Relaxed structures from a DFT study of Nb on W's site at the 1/2⟨111⟩ edge dislocation in W (Im-3m)

They can include metastable forms and reference structures, such as a clean host or a free molecule. Learned potentials proposed many of the starting structures, and made any amorphous part.

The defect in the dipole's cell (NbW608), relaxed in PBEsol with the first 429 atoms held:
609
Lattice="39.8148 0 0 0.4843 31.2347 -2.5757 0 0 7.7272" pbc="T T T"
W 19.298 15.622 -1.289
W 0.711 15.689 -1.291
W 3.355 15.82 -1.294
W 16.659 15.759 -1.286
W 6.01 15.929 -1.294
W 14.012 15.882 -1.284
W 8.679 15.984 -1.291
W 11.351 15.967 -1.287
W 0.592 20.234 -1.29
W 3.272 20.339 -1.292
W 16.762 20.297 -1.286
W 5.967 20.417 -1.292
W 11.377 20.444 -1.288
W 14.076 20.389 -1.286
W 8.672 20.455 -1.29
W 0.388 24.712 -1.285
W 3.152 24.807 -1.289
W 16.925 24.777 -1.291
W 5.909 24.88 -1.291
W 8.663 24.918 -1.29
W 11.415 24.911 -1.289
W 14.168 24.861 -1.289
W 40.011 29.091 -1.287
W 3.028 29.21 -1.289
W 17.08 29.177 -1.29
W 5.849 29.31 -1.29
W 14.257 29.289 -1.29
W 8.653 29.368 -1.291
W 11.45 29.361 -1.29
W 5.374 9.097 -0.057
W 7.901 9.272 -0.063
W 0.574 0.068 -0.001
W 17.627 0.074 -0.002
W 3.426 0.197 -0.001
W 14.772 0.211 -0.003
W 6.273 0.311 -0.003
W 11.928 0.324 0
W 9.102 0.365 -0.002
W 26.237 4.12 -0.001
W 29.012 4.095 0
W 31.789 4.123 0.001
W 23.455 4.192 0
W 34.573 4.195 0
W 20.657 4.295 0.002
W 37.372 4.295 -0.003
W 0.37 4.408 -0.006
W 17.84 4.415 0.005
W 3.21 4.536 -0.01
W 14.991 4.553 0.006
W 6.105 4.687 -0.01
W 12.079 4.715 -0.001
W 9.093 4.819 0
W 23.569 8.638 -0.002
W 26.292 8.576 -0.002
W 29.019 8.553 -0.001
W 31.748 8.574 0.001
W 34.474 8.634 0.002
W 20.855 8.729 0.001
W 37.193 8.722 -0.002
W 18.154 8.838 0.008
W 39.901 8.827 -0.008
W 2.76 8.949 -0.023
W 15.489 8.968 0.026
W 10.375 9.293 0.041
W 29.024 13.022 -0.001
W 31.713 13.048 0.002
W 23.664 13.137 -0.005
W 26.338 13.055 -0.004
W 34.39 13.124 0.003
W 37.052 13.234 0.002
W 21.007 13.252 -0.003
W 18.364 13.384 -0.001
W 39.701 13.363 0
W 2.523 13.502 -0.004
W 15.731 13.528 0.002
W 5.157 13.643 -0.005
W 7.801 13.742 -0.004
W 13.098 13.666 0.002
W 10.452 13.753 0
W 18.472 17.949 0.001
W 39.592 17.923 -0.003
W 2.43 18.047 -0.005
W 5.097 18.148 -0.005
W 15.82 18.071 0.002
W 7.779 18.21 -0.003
W 10.468 18.217 0
W 13.151 18.166 0.002
W 39.41 22.452 0.003
W 2.308 22.552 -0.002
W 5.031 22.632 -0.004
W 15.933 22.578 -0.001
W 7.758 22.681 -0.003
W 10.486 22.687 -0.001
W 13.212 22.651 0
W 39.164 26.873 0.003
W 2.158 26.983 0
W 16.072 27.02 -0.002
W 4.952 27.076 -0.002
W 7.733 27.134 -0.003
W 10.508 27.145 -0.002
W 13.285 27.104 -0.001
W 38.972 31.217 -0.001
W 12.895 9.13 0.063
W 7.845 6.914 1.249
W 36.509 2.071 1.286
W 19.623 2.152 1.289
W 39.346 2.193 1.285
W 2.385 2.325 1.284
W 16.77 2.29 1.288
W 13.895 2.44 1.286
W 5.261 2.468 1.286
W 8.141 2.579 1.282
W 11.014 2.568 1.288
W 28.098 6.325 1.287
W 30.85 6.332 1.288
W 22.591 6.436 1.289
W 25.346 6.362 1.287
W 33.605 6.383 1.288
W 19.829 6.534 1.292
W 36.365 6.465 1.286
W 17.058 6.646 1.3
W 39.13 6.564 1.281
W 2.091 6.674 1.271
W 4.908 6.789 1.259
W 14.248 6.765 1.31
W 11.331 6.902 1.325
W 25.418 10.831 1.284
W 28.12 10.79 1.286
W 30.826 10.796 1.288
W 33.528 10.847 1.29
W 22.728 10.913 1.284
W 36.219 10.936 1.29
W 20.054 11.022 1.287
W 38.894 11.047 1.287
W 17.401 11.149 1.293
W 1.731 11.175 1.279
W 4.355 11.326 1.27
W 14.775 11.3 1.302
W 6.958 11.479 1.267
W 9.565 11.543 1.288
W 12.173 11.461 1.306
W 36.124 15.464 1.291
W 20.178 15.576 1.285
W 38.766 15.598 1.287
W 1.592 15.734 1.284
W 17.539 15.714 1.289
W 14.896 15.844 1.292
W 4.239 15.86 1.281
W 12.24 15.945 1.29
W 6.899 15.955 1.283
W 9.57 15.986 1.287
W 38.631 20.154 1.289
W 1.483 20.271 1.284
W 17.653 20.261 1.288
W 4.169 20.369 1.283
W 6.868 20.435 1.285
W 12.278 20.431 1.289
W 14.973 20.361 1.29
W 9.574 20.457 1.287
W 1.309 24.746 1.289
W 4.072 24.835 1.286
W 15.086 24.836 1.286
W 6.828 24.898 1.285
W 9.58 24.921 1.286
W 12.332 24.899 1.287
W 1.141 29.131 1.288
W 18.025 29.135 1.285
W 3.97 29.246 1.286
W 6.786 29.336 1.285
W 12.383 29.343 1.285
W 15.196 29.255 1.286
W 9.586 29.374 1.285
W 3.644 8.994 2.544
W 6.228 9.16 2.504
W 8.746 9.3 2.54
W 18.579 0.028 2.575
W 1.525 0.112 2.575
W 4.377 0.238 2.574
W 15.724 0.166 2.573
W 7.218 0.338 2.571
W 12.874 0.291 2.574
W 10.042 0.362 2.574
W 27.163 4.106 2.575
W 29.937 4.099 2.576
W 32.716 4.143 2.576
W 24.384 4.164 2.575
W 35.505 4.226 2.575
W 21.591 4.258 2.577
W 38.308 4.331 2.572
W 1.313 4.449 2.568
W 18.781 4.373 2.579
W 15.946 4.505 2.583
W 4.167 4.583 2.566
W 7.089 4.737 2.574
W 13.058 4.661 2.581
W 10.076 4.81 2.566
W 24.476 8.614 2.573
W 27.2 8.563 2.574
W 29.928 8.555 2.576
W 32.656 8.59 2.577
W 21.758 8.696 2.575
W 35.381 8.661 2.577
W 19.052 8.8 2.581
W 38.098 8.755 2.572
W 0.982 8.865 2.564
W 16.375 8.921 2.593
W 13.754 9.07 2.625
W 11.222 9.255 2.642
W 27.232 13.038 2.573
W 29.921 13.024 2.576
W 24.554 13.105 2.571
W 32.607 13.068 2.578
W 21.891 13.211 2.572
W 35.28 13.158 2.579
W 19.244 13.339 2.574
W 37.936 13.276 2.577
W 0.766 13.408 2.574
W 16.608 13.479 2.577
W 3.401 13.55 2.571
W 13.976 13.623 2.578
W 6.037 13.683 2.571
W 11.336 13.732 2.577
W 8.685 13.758 2.573
W 37.831 17.834 2.575
W 19.353 17.905 2.576
W 0.66 17.966 2.572
W 16.705 18.033 2.577
W 3.317 18.084 2.57
W 14.043 18.138 2.578
W 5.99 18.174 2.571
W 8.675 18.219 2.573
W 11.364 18.205 2.576
W 0.498 22.487 2.577
W 16.838 22.548 2.574
W 3.215 22.581 2.572
W 14.12 22.63 2.576
W 5.939 22.653 2.572
W 8.667 22.688 2.573
W 11.395 22.68 2.575
W 40.102 26.911 2.577
W 3.09 27.016 2.574
W 17.005 26.986 2.572
W 5.88 27.1 2.573
W 8.658 27.144 2.573
W 11.433 27.137 2.574
W 14.212 27.08 2.574
W 37.07 31.13 2.574
W 3.022 6.712 3.841
W 5.87 6.835 3.829
W 5.223 11.382 3.842
W 7.826 11.514 3.846
W 34.625 1.996 3.863
W 20.57 2.109 3.864
W 37.454 2.111 3.861
W 0.48 2.236 3.86
W 17.724 2.243 3.864
W 3.342 2.372 3.86
W 14.856 2.39 3.862
W 6.223 2.512 3.862
W 11.973 2.532 3.86
W 9.099 2.584 3.859
W 26.263 6.345 3.862
W 29.015 6.322 3.863
W 31.768 6.345 3.864
W 23.51 6.408 3.863
W 34.524 6.407 3.863
W 20.75 6.499 3.866
W 37.286 6.497 3.86
W 0.238 6.599 3.854
W 17.984 6.607 3.872
W 15.193 6.724 3.884
W 8.96 6.919 3.85
W 12.319 6.864 3.899
W 26.318 10.813 3.861
W 29.022 10.786 3.862
W 31.728 10.808 3.864
W 23.624 10.882 3.859
W 34.427 10.874 3.866
W 20.943 10.983 3.861
W 37.113 10.971 3.865
W 18.283 11.105 3.866
W 39.78 11.088 3.86
W 2.609 11.222 3.852
W 15.648 11.246 3.874
W 13.041 11.413 3.883
W 10.437 11.53 3.874
W 21.058 15.53 3.86
W 37.005 15.508 3.865
W 39.646 15.643 3.862
W 18.419 15.668 3.863
W 2.473 15.778 3.858
W 15.778 15.802 3.867
W 5.124 15.897 3.857
W 13.127 15.916 3.867
W 7.788 15.974 3.86
W 10.46 15.981 3.864
W 39.518 20.195 3.863
W 2.377 20.306 3.859
W 15.868 20.331 3.865
W 5.068 20.395 3.859
W 7.77 20.447 3.861
W 13.178 20.412 3.865
W 10.476 20.453 3.863
W 2.231 24.778 3.863
W 16.005 24.808 3.861
W 4.99 24.859 3.861
W 7.746 24.911 3.861
W 10.498 24.919 3.862
W 13.25 24.882 3.862
W 39.063 29.049 3.864
W 2.086 29.171 3.863
W 16.137 29.217 3.861
W 4.91 29.28 3.861
W 13.319 29.319 3.861
W 7.72 29.356 3.861
W 10.518 29.371 3.861
W 16.676 0.12 5.149
W 5.325 0.277 5.149
W 13.822 0.253 5.149
W 8.161 0.356 5.148
W 36.438 4.259 5.149
W 39.246 4.369 5.146
W 2.259 4.491 5.142
W 5.133 4.634 5.141
W 11.078 4.768 5.137
W 25.384 8.593 5.149
W 39.001 8.79 5.146
W 1.873 8.905 5.135
W 4.513 9.043 5.108
W 7.064 9.223 5.073
W 28.128 13.027 5.149
W 25.445 13.078 5.147
W 22.777 13.173 5.147
W 20.125 13.295 5.148
W 1.645 13.455 5.149
W 4.278 13.598 5.146
W 6.918 13.717 5.147
W 38.711 17.879 5.149
W 1.544 18.008 5.147
W 4.206 18.118 5.146
W 6.884 18.195 5.147
W 4.122 22.608 5.147
W 6.848 22.669 5.148
W 6.806 27.119 5.148
W 9.583 27.148 5.149
W 15.141 27.052 5.149
W 39.438 0.025 5.15
W 2.475 0.155 5.151
W 10.984 0.347 5.151
W 25.311 4.14 5.151
W 28.088 4.098 5.151
W 30.863 4.108 5.152
W 22.524 4.224 5.152
W 33.644 4.167 5.151
W 19.72 4.334 5.154
W 16.896 4.459 5.158
W 14.028 4.606 5.156
W 8.095 4.783 5.159
W 28.11 8.556 5.15
W 30.838 8.562 5.152
W 33.565 8.611 5.153
W 22.663 8.666 5.15
W 36.287 8.69 5.151
W 19.952 8.763 5.154
W 17.263 8.878 5.163
W 14.616 9.017 5.187
W 12.057 9.2 5.225
W 9.556 9.3 5.156
W 30.817 13.033 5.152
W 33.499 13.094 5.154
W 36.167 13.195 5.154
W 38.819 13.319 5.152
W 17.486 13.431 5.151
W 14.854 13.577 5.154
W 12.218 13.703 5.154
W 9.568 13.762 5.15
W 17.589 17.992 5.153
W 14.932 18.106 5.154
W 9.572 18.221 5.15
W 12.259 18.189 5.153
W 1.403 22.52 5.151
W 15.027 22.606 5.151
W 9.577 22.69 5.15
W 12.304 22.668 5.151
W 1.223 26.947 5.152
W 4.022 27.047 5.15
W 12.358 27.123 5.15
W 38.021 31.173 5.15
W 35.567 2.032 6.438
W 21.515 2.067 6.44
W 18.675 2.197 6.44
W 38.399 2.151 6.436
W 1.431 2.28 6.436
W 15.814 2.339 6.439
W 4.301 2.42 6.437
W 12.933 2.49 6.436
W 7.182 2.55 6.436
W 10.057 2.582 6.439
W 27.181 6.332 6.438
W 29.933 6.325 6.439
W 24.428 6.383 6.439
W 32.686 6.362 6.44
W 35.444 6.435 6.438
W 21.671 6.467 6.441
W 38.208 6.53 6.435
W 1.163 6.636 6.426
W 18.907 6.569 6.446
W 3.961 6.749 6.413
W 6.849 6.882 6.393
W 27.219 10.799 6.437
W 29.924 10.788 6.439
W 32.629 10.825 6.441
W 21.835 10.947 6.436
W 24.52 10.855 6.435
W 35.324 10.903 6.442
W 38.005 11.008 6.439
W 0.849 11.131 6.433
W 19.167 11.063 6.44
W 16.523 11.196 6.447
W 3.483 11.273 6.424
W 6.089 11.435 6.417
W 8.694 11.537 6.429
W 35.241 15.422 6.443
W 37.886 15.553 6.44
W 16.128 6.685 6.456
W 13.293 6.811 6.466
W 10.273 6.922 6.451
W 13.906 11.357 6.457
W 11.304 11.501 6.455
W 27.282 19.727 -1.303
W 29.9 19.7 -1.276
W 32.502 19.816 -1.266
W 24.683 19.882 -1.308
W 22.069 20.046 -1.298
W 35.11 19.973 -1.274
W 37.746 20.111 -1.284
W 19.428 20.181 -1.29
Nb 28.429 24.292 -1.3
W 25.294 24.428 -1.318
W 34.644 24.495 -1.262
W 22.469 24.558 -1.306
W 37.435 24.605 -1.277
W 19.688 24.675 -1.296
W 28.545 28.663 -1.288
W 31.425 28.703 -1.284
W 25.665 28.751 -1.289
W 34.303 28.829 -1.285
W 22.784 28.903 -1.29
W 19.921 29.047 -1.291
W 37.168 28.964 -1.285
W 31.777 24.373 -1.244
W 26.523 22.034 -0.071
W 26.376 17.534 -0.003
W 29.027 17.476 0
W 31.679 17.527 0.003
W 34.317 17.648 0.004
W 23.739 17.663 -0.005
W 21.109 17.811 -0.002
W 36.95 17.788 0.001
W 29.011 21.904 0.018
W 23.971 22.223 -0.037
W 34.073 22.204 0.04
W 36.72 22.337 0.015
W 21.329 22.366 -0.014
W 18.643 22.481 -0.004
W 27.529 26.482 0.017
W 30.53 26.471 -0.002
W 24.571 26.634 -0.007
W 33.481 26.62 0.012
W 21.701 26.784 -0.009
W 36.343 26.753 0.009
W 18.876 26.911 -0.004
W 27.613 30.894 -0.001
W 30.437 30.889 0.002
W 24.776 30.988 0.001
W 33.274 30.971 0
W 21.921 31.123 0
W 36.123 31.09 -0.001
W 31.51 22.036 0.075
W 25.277 1.924 1.288
W 28.077 1.872 1.288
W 30.876 1.889 1.288
W 22.459 2.026 1.288
W 33.685 1.964 1.288
W 25.468 15.324 1.282
W 28.136 15.259 1.286
W 30.809 15.269 1.29
W 33.473 15.347 1.293
W 22.817 15.44 1.282
W 28.154 19.701 1.281
W 30.769 19.727 1.306
W 25.548 19.822 1.268
W 33.368 19.869 1.308
W 22.943 19.994 1.275
W 35.985 20.022 1.298
W 20.311 20.138 1.283
W 29.737 24.313 1.338
W 26.277 24.377 1.252
W 32.747 24.417 1.322
W 23.402 24.518 1.269
W 35.58 24.531 1.308
W 20.612 24.637 1.277
W 38.359 24.642 1.296
W 17.846 24.745 1.284
W 26.629 28.703 1.286
W 29.507 28.659 1.294
W 32.383 28.74 1.29
W 23.742 28.852 1.286
W 35.262 28.876 1.291
W 20.872 29.001 1.285
W 38.117 29.007 1.29
W 27.362 21.976 2.51
W 24.834 22.168 2.527
W 27.258 17.504 2.574
W 29.912 17.482 2.577
W 24.616 17.615 2.571
W 32.559 17.562 2.58
W 35.195 17.695 2.579
W 21.986 17.763 2.573
W 29.838 21.938 2.623
W 32.356 22.096 2.642
W 22.217 22.321 2.557
W 34.949 22.251 2.604
W 19.543 22.444 2.569
W 37.613 22.376 2.586
W 28.534 26.425 2.579
W 31.534 26.521 2.581
W 25.539 26.58 2.569
W 22.651 26.739 2.567
W 34.44 26.666 2.587
W 37.287 26.794 2.583
W 19.815 26.871 2.57
W 28.555 30.879 2.576
W 31.381 30.91 2.578
W 25.723 30.951 2.575
W 34.222 31.008 2.576
W 22.873 31.076 2.576
W 20.016 31.216 2.575
W 26.413 19.771 3.844
W 23.815 19.941 3.848
W 27.267 24.329 3.807
W 24.345 24.478 3.84
W 26.212 1.9 3.864
W 29.009 1.87 3.864
W 31.81 1.909 3.864
W 23.399 1.989 3.864
W 26.356 15.296 3.859
W 29.027 15.254 3.863
W 31.698 15.288 3.867
W 23.699 15.398 3.858
W 34.358 15.384 3.868
W 29.027 19.693 3.865
W 31.635 19.767 3.884
W 34.238 19.921 3.88
W 21.191 20.093 3.857
W 36.864 20.068 3.87
W 18.541 20.222 3.863
W 30.78 24.34 3.907
W 33.701 24.457 3.891
W 21.537 24.598 3.85
W 36.51 24.568 3.879
W 18.767 24.711 3.857
W 39.282 24.677 3.869
W 27.584 28.675 3.859
W 30.463 28.666 3.871
W 24.704 28.8 3.862
W 33.344 28.784 3.866
W 36.216 28.92 3.867
W 21.826 28.954 3.861
W 18.973 29.091 3.861
W 25.495 17.571 5.148
W 22.862 17.713 5.147
W 28.209 21.911 5.105
W 25.698 22.112 5.09
W 23.104 22.274 5.124
W 20.439 22.406 5.142
W 17.741 22.515 5.149
W 29.533 26.457 5.137
W 23.605 26.691 5.142
W 20.756 26.828 5.145
W 17.939 26.949 5.148
W 26.669 30.917 5.15
W 28.142 17.484 5.15
W 30.795 17.501 5.154
W 33.438 17.603 5.155
W 36.072 17.741 5.154
W 20.231 17.859 5.151
W 30.682 21.982 5.22
W 33.214 22.152 5.204
W 35.833 22.295 5.172
W 38.51 22.414 5.158
W 26.527 26.517 5.151
W 32.509 26.567 5.163
W 35.394 26.711 5.162
W 38.228 26.834 5.156
W 29.496 30.879 5.153
W 32.326 30.936 5.153
W 23.825 31.031 5.152
W 35.172 31.048 5.151
W 20.969 31.169 5.152
W 27.146 1.882 6.44
W 29.942 1.876 6.44
W 32.748 1.935 6.44
W 24.339 1.954 6.439
W 27.245 15.274 6.436
W 29.918 15.257 6.441
W 32.586 15.315 6.444
W 24.582 15.359 6.433
W 21.936 15.484 6.435
